Relaxed structures: Fm-3m Ag(111) on P2/c YTaO4(010)

11 cells of Ag(111) on 3 of YTaO4(010), with [1-21] along [100]; the film is strained by +3.5% and −2.0% in the plane and −0.4% along its normal. The learned potential PET-MAD placed the film on the substrate, for up to three pairs of terminations. DFT then relaxed up to 6 Å on each side of the interface, with the rest of the substrate held and the rest of the film rigid, and the same atoms of each slab alone.

The interface (Ag55O96Ta24Y24), relaxed in r2SCAN+rVV10:
199
Lattice="5.1082 0 0 1.8044 15.775 0 0 0 46.08" pbc="T T F"
O 3.682 0.232 6.754
O 1.727 2.405 6.753
O 4.283 5.491 6.754
O 2.329 7.664 6.753
O 4.885 10.749 6.754
O 2.93 12.922 6.753
Y 5.558 3.946 7.709
Y 6.159 9.204 7.709
Y 6.761 14.463 7.709
Ta 2.702 1.316 7.867
Ta 3.303 6.575 7.867
Ta 3.905 11.833 7.867
O 1.339 0.078 8.611
O 4.068 2.553 8.613
O 1.941 5.336 8.611
O 4.67 7.811 8.613
O 2.542 10.594 8.611
O 5.271 13.069 8.613
O 1.681 2.687 9.417
O 4.328 5.2 9.417
O 2.282 7.945 9.417
O 4.929 10.458 9.417
O 2.884 13.204 9.417
O 5.531 15.717 9.417
Ta 3.005 3.943 10.111
Ta 3.606 9.202 10.111
Ta 4.207 14.46 10.111
Y 0.15 1.316 10.465
Y 0.752 6.574 10.465
Y 1.353 11.832 10.465
O 4.177 3.128 11.299
O 1.831 4.76 11.297
O 4.779 8.386 11.299
O 2.433 10.018 11.297
O 5.38 13.644 11.299
O 3.034 15.276 11.297
O 3.886 0.522 12.202
O 1.523 2.107 12.202
O 4.488 5.78 12.202
O 2.124 7.366 12.202
O 5.089 11.039 12.202
O 2.726 12.624 12.202
Y 0.451 3.944 13.029
Y 1.053 9.202 13.029
Y 1.654 14.46 13.029
Ta 2.705 1.315 13.416
Ta 3.306 6.573 13.416
Ta 3.907 11.831 13.416
O 1.373 0.04 14.136
O 4.036 2.59 14.136
O 1.975 5.298 14.136
O 4.637 7.848 14.136
O 2.576 10.556 14.136
O 5.239 13.106 14.136
O 1.674 2.669 14.811
O 4.337 5.219 14.811
O 2.275 7.927 14.811
O 4.938 10.477 14.811
O 2.877 13.185 14.811
O 5.539 15.735 14.811
Ta 3.005 3.944 15.532
Ta 3.607 9.202 15.532
Ta 4.208 14.46 15.532
Y 0.15 1.315 15.919
Y 0.752 6.573 15.919
Y 1.353 11.831 15.919
O 4.187 3.151 16.746
O 1.823 4.736 16.746
O 4.788 8.409 16.746
O 2.425 9.995 16.746
O 5.39 13.668 16.746
O 3.026 15.253 16.746
O 3.886 0.522 17.634
O 1.523 2.107 17.634
O 4.488 5.78 17.634
O 2.124 7.366 17.634
O 5.089 11.039 17.634
O 2.726 12.624 17.634
Y 0.451 3.944 18.461
Y 1.053 9.202 18.461
Y 1.654 14.46 18.461
Ta 2.705 1.315 18.847
Ta 3.306 6.573 18.847
Ta 3.907 11.831 18.847
O 1.373 0.04 19.568
O 4.036 2.59 19.568
O 1.975 5.298 19.568
O 4.637 7.848 19.568
O 2.576 10.556 19.568
O 5.239 13.106 19.568
O 1.674 2.669 20.243
O 4.337 5.219 20.243
O 2.275 7.927 20.243
O 4.938 10.477 20.243
O 2.877 13.185 20.243
O 5.539 15.735 20.243
Ta 3.005 3.944 20.964
Ta 3.607 9.202 20.964
Ta 4.208 14.46 20.964
Y 0.15 1.315 21.35
Y 0.752 6.573 21.35
Y 1.353 11.831 21.35
O 4.187 3.151 22.177
O 1.823 4.736 22.177
O 4.788 8.409 22.177
O 2.425 9.995 22.177
O 5.39 13.668 22.177
O 3.026 15.253 22.177
O 3.879 0.505 23.085
O 1.534 2.126 23.087
O 4.481 5.764 23.088
O 2.131 7.382 23.089
O 5.078 11.02 23.088
O 2.733 12.642 23.086
Y 0.456 3.946 23.908
Y 6.157 9.201 23.909
Y 6.762 14.461 23.908
Ta 2.707 1.315 24.28
Ta 3.307 6.574 24.281
Ta 3.905 11.832 24.281
O 1.391 0.03 24.958
O 4.026 2.601 24.958
O 2.002 5.281 24.966
O 4.611 7.866 24.964
O 2.587 10.546 24.96
O 5.219 13.118 24.959
O 1.649 2.665 25.769
O 4.386 5.225 25.768
O 2.228 7.923 25.768
O 4.965 10.483 25.77
O 2.836 13.188 25.766
O 5.578 15.736 25.764
Ta 3.021 3.943 26.446
Ta 3.593 9.205 26.445
Ta 4.207 14.463 26.45
Y 0.158 1.311 26.752
Y 0.753 6.573 26.78
Y 6.454 11.838 26.757
O 4.035 2.932 27.604
O 2.03 4.965 27.613
O 4.587 8.182 27.61
O 2.583 10.217 27.606
O 5.194 13.433 27.61
O 3.221 15.496 27.61
Ag 2.268 1.497 30.042
Ag 4.773 2.905 30.01
Ag 4.531 8.638 30.047
Ag 1.87 10.12 30.014
Ag 4.391 11.529 30.045
Ag 4.887 0.07 30.066
Ag 2.114 4.383 30.05
Ag 4.639 5.794 30.087
Ag 2.018 7.235 30.088
Ag 1.771 12.957 30.072
Ag 4.233 14.396 30.084
Ag 1.325 2.863 32.346
Ag 3.557 10.018 32.344
Ag 3.954 1.43 32.367
Ag 3.813 4.285 32.35
Ag 1.206 5.725 32.393
Ag 3.695 7.167 32.386
Ag 1.074 8.608 32.367
Ag 6.046 11.456 32.368
Ag 3.426 12.893 32.374
Ag 5.91 14.333 32.377
Ag 3.284 15.761 32.379
Ag 0.514 1.348 34.687
Ag 3 2.782 34.687
Ag 5.486 4.216 34.687
Ag 2.864 5.65 34.687
Ag 5.35 7.084 34.687
Ag 2.727 8.518 34.687
Ag 5.213 9.953 34.687
Ag 2.591 11.387 34.687
Ag 5.077 12.821 34.687
Ag 2.455 14.255 34.687
Ag 4.941 15.689 34.687
Ag 2.184 1.287 37.01
Ag 4.67 2.721 37.01
Ag 2.048 4.155 37.01
Ag 4.534 5.589 37.01
Ag 1.911 7.023 37.01
Ag 4.397 8.457 37.01
Ag 1.775 9.892 37.01
Ag 4.261 11.326 37.01
Ag 1.639 12.76 37.01
Ag 4.125 14.194 37.01
Ag 6.611 15.628 37.01
Ag 3.856 1.231 39.351
Ag 1.233 2.665 39.351
Ag 3.719 4.099 39.351
Ag 1.097 5.534 39.351
Ag 3.583 6.968 39.351
Ag 0.961 8.402 39.351
Ag 3.447 9.836 39.351
Ag 5.933 11.27 39.351
Ag 3.31 12.704 39.351
Ag 5.796 14.138 39.351
Ag 3.174 15.572 39.351

The strained slab of Fm-3m Ag(111) alone (Ag55), relaxed in r2SCAN+rVV10:
55
Lattice="5.1082 0 0 1.8044 15.775 0 0 0 22.4" pbc="T T F"
Ag 4.907 0.05 6.532
Ag 2.285 1.484 6.532
Ag 4.77 2.918 6.533
Ag 2.149 4.352 6.533
Ag 4.635 5.786 6.532
Ag 2.013 7.221 6.534
Ag 4.499 8.655 6.532
Ag 1.877 10.089 6.534
Ag 4.362 11.524 6.531
Ag 1.741 12.957 6.533
Ag 4.226 14.392 6.532
Ag 3.96 1.424 8.875
Ag 1.338 2.858 8.876
Ag 3.823 4.292 8.874
Ag 1.199 5.726 8.875
Ag 3.686 7.16 8.875
Ag 1.064 8.594 8.876
Ag 3.551 10.03 8.874
Ag 6.035 11.463 8.876
Ag 3.415 12.898 8.874
Ag 5.9 14.331 8.875
Ag 3.277 15.767 8.874
Ag 0.519 1.359 11.204
Ag 3.005 2.793 11.204
Ag 5.491 4.228 11.204
Ag 2.869 5.662 11.204
Ag 5.355 7.096 11.204
Ag 2.732 8.53 11.204
Ag 5.218 9.964 11.204
Ag 2.596 11.398 11.204
Ag 5.082 12.832 11.204
Ag 2.46 14.266 11.204
Ag 4.946 15.7 11.204
Ag 2.189 1.298 13.527
Ag 4.675 2.732 13.527
Ag 2.053 4.167 13.527
Ag 4.539 5.601 13.527
Ag 1.917 7.035 13.527
Ag 4.403 8.469 13.527
Ag 1.78 9.903 13.527
Ag 4.266 11.337 13.527
Ag 1.644 12.771 13.527
Ag 4.13 14.205 13.527
Ag 6.616 15.639 13.527
Ag 3.861 1.243 15.869
Ag 1.239 2.677 15.869
Ag 3.725 4.111 15.869
Ag 1.102 5.545 15.869
Ag 3.588 6.979 15.869
Ag 0.966 8.413 15.869
Ag 3.452 9.847 15.869
Ag 5.938 11.281 15.869
Ag 3.316 12.715 15.869
Ag 5.802 14.149 15.869
Ag 3.179 15.584 15.869
